Relaxed crystal structures

PuNi5 (P6/mmm), relaxed in r2SCAN:
{"group": "P6/mmm", "cell": {"a": 4.858, "c": 3.911}, "sites": [["Pu", "1a", 0, 0, 0], ["Ni", "2c", "1/3", "2/3", 0], ["Ni", "3g", 0.5, 0, 0.5]]}

ZrNi5 (F-43m), relaxed in r2SCAN:
{"group": "F-43m", "cell": {"a": 6.647}, "sites": [["Zr", "4a", 0, 0, 0], ["Ni", "4c", 0.25, 0.25, 0.25], ["Ni", "16e", 0.6235, 0.6235, 0.6235]]}

ZrNi5 (F-43m), relaxed in PBE:
{"group": "F-43m", "cell": {"a": 6.704}, "sites": [["Zr", "4a", 0, 0, 0], ["Ni", "4c", 0.25, 0.25, 0.25], ["Ni", "16e", 0.624, 0.624, 0.624]]}

UNi5 (F-43m), relaxed in r2SCAN:
{"group": "F-43m", "cell": {"a": 6.705}, "sites": [["U", "4a", 0, 0, 0], ["Ni", "4c", 0.25, 0.25, 0.25], ["Ni", "16e", 0.6241, 0.6241, 0.6241]]}

UNi5 (P6/mmm), no spin, relaxed in r2SCAN:
{"group": "P6/mmm", "cell": {"a": 4.741, "c": 3.936}, "sites": [["U", "1a", 0, 0, 0], ["Ni", "2c", "1/3", "2/3", 0], ["Ni", "3g", 0.5, 0, 0.5]]}

Ni5Be (Cmmm), relaxed in r2SCAN:
{"group": "Cmmm", "cell": {"a": 3.438, "b": 10.204, "c": 3.43}, "sites": [["Be", "2a", 0, 0, 0], ["Ni", "2c", 0.5, 0, 0.5], ["Ni", "4i", 0, 0.3361, 0], ["Ni", "4j", 0, 0.1634, 0.5]]}

Ni5Al (P2/m), relaxed in r2SCAN:
{"group": "P2/m", "cell": {"a": 4.198, "b": 2.572, "c": 12.15, "beta": 85.95}, "sites": [["Al", "2m", 0.218, 0, 0.0907], ["Ni", "2n", 0.7219, 0.5, 0.0798], ["Ni", "2m", 0.5334, 0, 0.2536], ["Ni", "2n", 0.0266, 0.5, 0.2541], ["Ni", "2m", 0.8438, 0, 0.4203], ["Ni", "2n", 0.3452, 0.5, 0.4161]]}

Ni5Al (P2/m), relaxed in PBE:
{"group": "P2/m", "cell": {"a": 4.248, "b": 2.598, "c": 12.288, "beta": 85.61}, "sites": [["Al", "2m", 0.2204, 0, 0.0919], ["Ni", "2n", 0.7252, 0.5, 0.0787], ["Ni", "2m", 0.5368, 0, 0.2527], ["Ni", "2n", 0.0298, 0.5, 0.2537], ["Ni", "2m", 0.8443, 0, 0.4198], ["Ni", "2n", 0.346, 0.5, 0.4163]]}

Ni5Be (P2/m), relaxed in r2SCAN:
{"group": "P2/m", "cell": {"a": 4.135, "b": 2.462, "c": 11.813, "beta": 85.72}, "sites": [["Be", "2m", 0.2369, 0, 0.0869], ["Ni", "2n", 0.7385, 0.5, 0.0703], ["Ni", "2m", 0.5435, 0, 0.2427], ["Ni", "2n", 0.0444, 0.5, 0.2404], ["Ni", "2m", 0.849, 0, 0.4153], ["Ni", "2n", 0.3488, 0.5, 0.4131]]}

MnNi5 (P2/m), relaxed in r2SCAN:
{"group": "P2/m", "cell": {"a": 4.248, "b": 2.564, "c": 12.209, "beta": 86.98}, "sites": [["Mn", "2m", 0.2054, 0, 0.0865], ["Ni", "2n", 0.703, 0.5, 0.0878], ["Ni", "2m", 0.521, 0, 0.255], ["Ni", "2n", 0.0173, 0.5, 0.2553], ["Ni", "2m", 0.8409, 0, 0.4206], ["Ni", "2n", 0.3421, 0.5, 0.4171]]}

VNi5 (C2/m), relaxed in r2SCAN:
{"group": "C2/m", "cell": {"a": 4.29, "b": 7.418, "c": 4.297, "beta": 109.37}, "sites": [["V", "2a", 0, 0, 0], ["Ni", "4g", 0, 0.3345, 0], ["Ni", "2d", 0, 0.5, 0.5], ["Ni", "4h", 0, 0.1676, 0.5]]}

HfNi5 (F-43m), relaxed in r2SCAN:
{"group": "F-43m", "cell": {"a": 6.618}, "sites": [["Hf", "4a", 0, 0, 0], ["Ni", "4c", 0.25, 0.25, 0.25], ["Ni", "16e", 0.6237, 0.6237, 0.6237]]}
